Relaxed crystal structures

Mg16O15(O2) (Pmmm), no spin, relaxed in r2SCAN:
{"group": "Pmmm", "cell": {"a": 6.074, "b": 6.108, "c": 8.38}, "sites": [["Mg", "2q", 0, 0, 0.2396], ["Mg", "2r", 0, 0.5, 0.2472], ["Mg", "2s", 0.5, 0, 0.2515], ["Mg", "2t", 0.5, 0.5, 0.2517], ["Mg", "4y", 0.2506, 0.2505, 0], ["Mg", "4z", 0.2302, 0.2324, 0.5], ["O", "1a", 0, 0, 0], ["O", "1b", 0.5, 0, 0], ["O", "1c", 0, 0, 0.5], ["O", "1d", 0.5, 0, 0.5], ["O", "1e", 0, 0.5, 0], ["O", "1f", 0.5, 0.5, 0], ["O", "1g", 0, 0.5, 0.5], ["O", "2p", 0.5, 0.3829, 0.5], ["O", "8A", 0.2448, 0.248, 0.2477]]}

ZrO2 (Pca21), relaxed in SCAN:
{"group": "Pca2_1", "cell": {"a": 5.28, "b": 5.071, "c": 5.098}, "sites": [["Zr", "4a", 0.0308, 0.2333, 0], ["O", "4a", 0.1331, 0.4312, 0.3594], ["O", "4a", 0.231, 0.963, 0.751]]}
